Relaxed surfaces of Ga2MgSnN4 (Pmn21)

Miller indices refer to the conventional cell with roughly a = 6.6 Å, b = 5.7 Å, c = 5.3 Å. A slab's termination, or an adsorbate's site, needn't be the most stable one. Unless it was free, the lattice is the bulk crystal's, which may come from another functional.

A (010) slab (8 Ga, 4 Mg, 16 N and 4 Sn atoms), relaxed in r2SCAN+rVV10:
32
Lattice="5.3195 0 0 0 6.5818 0 0 0 23.9957" pbc="T T F"
N 3.4 1.666 7.202
N 3.4 4.916 7.202
Ga 5.175 1.65 7.509
Ga 5.175 4.932 7.509
N 0.645 0 8.084
Sn 2.716 0 8.066
N 0.636 3.291 8.143
Mg 2.689 3.291 8.078
N 3.248 0 10.128
Mg 0.023 0 10.17
Sn 0.004 3.291 10.17
N 3.258 3.291 10.171
Ga 2.682 1.632 11.041
Ga 2.682 4.95 11.041
N 0.73 1.65 11.128
N 0.73 4.932 11.128
N 3.39 1.641 12.867
N 3.39 4.941 12.867
Ga 0.022 1.659 12.955
Ga 0.022 4.923 12.955
N 0.598 0 13.825
Sn 2.664 0 13.826
Mg 2.683 3.291 13.826
N 0.588 3.291 13.868
Mg 0.029 0 15.917
N 3.296 0 15.853
Sn 0.056 3.291 15.929
N 3.304 3.291 15.912
Ga 2.516 1.641 16.487
Ga 2.516 4.941 16.487
N 0.74 1.625 16.794
N 0.74 4.957 16.794

A (210) slab (16 Ga, 8 Mg, 32 N and 8 Sn atoms), relaxed in r2SCAN+rVV10:
64
Lattice="5.3195 0 0 0 13.194 0 0 0 23.8968" pbc="T T F"
N 0.742 2.556 7.172
N 0.64 5.71 7.212
Mg 2.625 5.732 7.245
N 0.738 9.116 7.26
N 0.571 12.301 7.313
Sn 2.526 12.377 7.37
Ga 2.5 2.51 7.511
Ga 2.535 9.068 7.595
Mg 0.021 0.932 8.045
Ga 0.063 4.095 8.013
N 3.419 4.065 8.097
Sn 0.049 7.382 8.102
Ga 0.032 10.664 8.1
N 3.402 10.67 8.069
N 3.29 0.875 8.185
N 3.284 7.459 8.201
N 0.604 4.071 10.024
Sn 2.67 4.141 10.047
N 0.586 10.662 10.035
N 0.717 0.901 10.065
Ga 2.65 0.865 10.117
Ga 2.653 7.424 10.118
N 0.719 7.505 10.083
Mg 2.682 10.706 10.095
N 3.392 2.433 10.938
Ga 0.024 2.479 10.953
Mg 0.044 5.806 11.005
N 3.273 5.834 11.045
Ga 0.008 9.043 10.978
N 3.375 9.005 10.978
Sn 0.017 12.406 10.974
N 3.256 12.45 11.027
N 0.613 2.434 12.852
Mg 2.704 2.463 12.892
Ga 2.684 5.79 12.944
N 0.596 9.013 12.87
Sn 2.676 9.057 12.923
Ga 2.668 12.42 12.919
N 0.715 12.458 12.919
N 0.732 5.836 12.959
N 3.379 0.764 13.813
Ga 5.313 0.845 13.779
Sn 0.01 4.128 13.85
N 3.377 7.368 13.832
Ga 5.31 7.404 13.78
Mg 0.022 10.757 13.802
N 3.263 4.198 13.873
N 3.246 10.801 13.861
N 0.624 0.81 15.696
N 0.63 7.394 15.712
Sn 2.709 0.887 15.795
N 0.76 4.204 15.8
N 0.743 10.793 15.828
Ga 2.691 10.799 15.797
Ga 2.723 4.174 15.884
Mg 2.681 7.337 15.852
Ga 5.195 12.395 16.302
Ga 5.16 5.759 16.386
Sn 5.185 9.085 16.527
N 3.23 9.162 16.584
N 3.397 12.347 16.637
Mg 5.285 2.537 16.652
N 3.3 2.559 16.685
N 3.402 5.713 16.725

A (110) slab (20 Ga, 10 Mg, 40 N and 10 Sn atoms), relaxed in r2SCAN+rVV10 with the first 32 atoms held:
80
Lattice="5.3195 0 0 0 8.7184 0 0 0 35.267" pbc="T T F"
N 0.588 3.079 13.624
Sn 2.666 3.114 13.665
Ga 0.002 1.24 14.017
N 3.372 1.215 13.976
N 0.712 6.295 14.806
Ga 2.662 6.259 14.776
Mg 0.022 4.4 15.145
N 3.253 4.411 15.158
N 0.593 0.603 15.793
Mg 2.682 0.615 15.806
N 3.372 7.438 16.144
Ga 0.002 7.474 16.175
Ga 2.662 3.774 16.934
N 0.712 3.8 16.974
Sn 0.006 1.901 17.286
N 3.248 1.936 17.326
N 0.588 6.828 17.941
Sn 2.666 6.864 17.981
Ga 0.002 4.99 18.333
N 3.372 4.965 18.293
N 0.712 1.326 19.123
Ga 2.662 1.29 19.092
Mg 0.022 8.15 19.461
N 3.253 8.161 19.474
N 0.593 4.353 20.109
Mg 2.682 4.364 20.122
Ga 0.002 2.505 20.491
N 3.372 2.469 20.461
N 0.712 7.549 21.291
Ga 2.662 7.524 21.25
Sn 0.006 5.65 21.602
N 3.248 5.685 21.643
N 0.638 1.779 7.193
Mg 2.622 1.771 7.219
N 3.398 8.69 7.505
Ga 5.196 0.193 7.78
N 0.747 5.031 8.35
Sn 0.041 3.133 8.572
N 3.277 3.129 8.674
Ga 2.551 4.865 8.67
N 0.598 8.009 9.323
Sn 2.663 8.075 9.268
Ga 0.011 6.192 9.678
N 3.391 6.186 9.68
Ga 2.656 2.447 10.48
N 0.712 2.554 10.471
N 3.245 0.618 10.838
Mg 0.024 0.654 10.84
N 0.592 5.571 11.479
Mg 2.687 5.597 11.543
Ga 0.01 3.717 11.844
N 3.372 3.676 11.812
Ga 2.663 0.023 12.617
N 0.716 0.051 12.667
Sn 0.011 6.871 12.971
N 3.255 6.913 13.028
N 0.596 1.851 22.239
Sn 2.671 1.894 22.296
N 3.376 8.714 22.6
Ga 0.003 0.023 22.65
Ga 2.67 5.048 23.423
N 0.713 5.089 23.455
Mg 0.027 3.167 23.724
N 3.252 3.193 23.788
N 0.585 8.147 24.429
Mg 2.684 8.11 24.427
N 3.372 6.21 24.796
Ga 5.316 6.317 24.787
N 0.731 2.579 25.587
Ga 2.671 2.572 25.589
N 3.258 0.755 25.944
Sn 0.003 0.689 25.999
Ga 5.211 3.899 26.597
N 0.617 5.636 26.593
Sn 2.701 5.631 26.695
N 3.406 3.734 26.917
Ga 2.536 8.571 27.487
N 0.739 0.075 27.762
Mg 5.282 6.994 28.048
N 3.297 6.985 28.074
